Relaxed point defects in Mg2As2O7 (P21/c)

Each is one defect in a periodic cell, named by the atoms that it adds and removes. Nearby atoms may have rearranged, and its site needn't be the most stable one. Unless it was free, the lattice is the bulk crystal's, which may come from another functional.

One O vacancy (As16Mg16O55), relaxed in r2SCAN:
87
Lattice="-4.7545 0 -9.0845 6.5865 -8.2857 -0.0858 -17.9274 0 -8.9129" pbc="T T T"
As -20.481 -2.091 -17.675
O -19.14 -2.986 -17.21
O -20.958 -1.029 -16.523
Mg -14.415 -7.37 -16.421
O -16.712 -3.377 -15.797
O -18.372 -1.096 -15.259
As -15.483 -4.324 -15.195
O -14.272 -3.105 -14.594
O -13.929 -7.122 -14.449
As -12.557 -6.13 -14.14
Mg -9.384 -7.288 -13.894
O -15.864 -5.23 -13.849
O -16.028 -1.028 -13.688
O -11.418 -7.245 -13.527
O -11.616 -3.081 -13.294
As -14.806 -2.037 -13.177
Mg -18.105 -0.956 -13.225
O -13.466 -1.139 -12.715
O -13.186 -5.155 -12.454
O -8.706 -3.116 -12.118
O -15.296 -3.097 -12.032
O -9.07 -7.194 -11.866
Mg -15.268 -5.06 -11.855
Mg -8.788 -5.063 -11.929
As -12.007 -3.984 -11.916
O -10.726 -4.877 -11.312
O -11.053 -0.755 -11.283
O -17.661 -0.75 -11.212
As -3.232 -8.092 -10.778
O -6.116 -3.046 -10.827
As -9.841 -8.096 -10.69
O -12.699 -3.012 -10.731
Mg -13.02 -0.936 -10.686
O -6.508 -7.272 -10.593
O -8.622 -1.042 -10.085
O -15.229 -1.04 -10.005
O -8.302 -5.283 -9.912
As -6.968 -6.19 -9.457
O -3.601 -7.185 -9.424
Mg -3.694 -5.141 -9.419
O -10.192 -7.184 -9.333
Mg -10.291 -5.138 -9.325
O -10.361 -3.104 -9.161
O -3.787 -3.115 -9.224
O -5.739 -5.173 -8.974
O -12.32 -5.159 -8.841
Mg -5.829 -3.147 -8.794
O -5.916 -1.102 -8.754
Mg -12.4 -3.123 -8.718
As -9.142 -2.082 -8.677
O -12.49 -1.074 -8.69
O -7.814 -2.995 -8.179
O -0.887 -7.228 -8.09
O -7.453 -7.191 -7.989
O -9.596 -1.018 -7.516
Mg -3.064 -7.346 -7.421
O -3.405 -5.223 -7.372
As -6.269 -0.157 -7.421
O -9.895 -5.196 -7.278
As -12.848 -0.172 -7.332
O 1.554 -7.499 -6.917
O -5.027 -7.506 -6.83
O -5.509 -3.502 -6.771
Mg -0.747 -3.214 -6.274
As -4.182 -4.341 -6.187
Mg -7.406 -3.063 -6.17
O -7.034 -1.049 -6.228
O -0.821 -5.159 -6.081
O -3.009 -3.094 -5.618
O -2.627 -7.114 -5.394
Mg 2.032 -7.278 -4.91
As -1.281 -6.227 -4.924
O -4.557 -5.247 -4.837
O -4.701 -1.027 -4.678
O -0.051 -7.246 -4.443
O -0.245 -3.021 -4.278
As -3.481 -2.05 -4.182
Mg -6.715 -0.996 -4.186
O -2.149 -1.153 -3.711
O -1.79 -5.172 -3.514
O 2.302 -7.199 -2.868
As -0.587 -3.943 -2.926
O 0.656 -4.885 -2.337
Mg -1.686 -0.924 -1.686
O 4.865 -7.265 -1.549
O 3.047 -5.285 -0.895
As 4.384 -6.179 -0.426
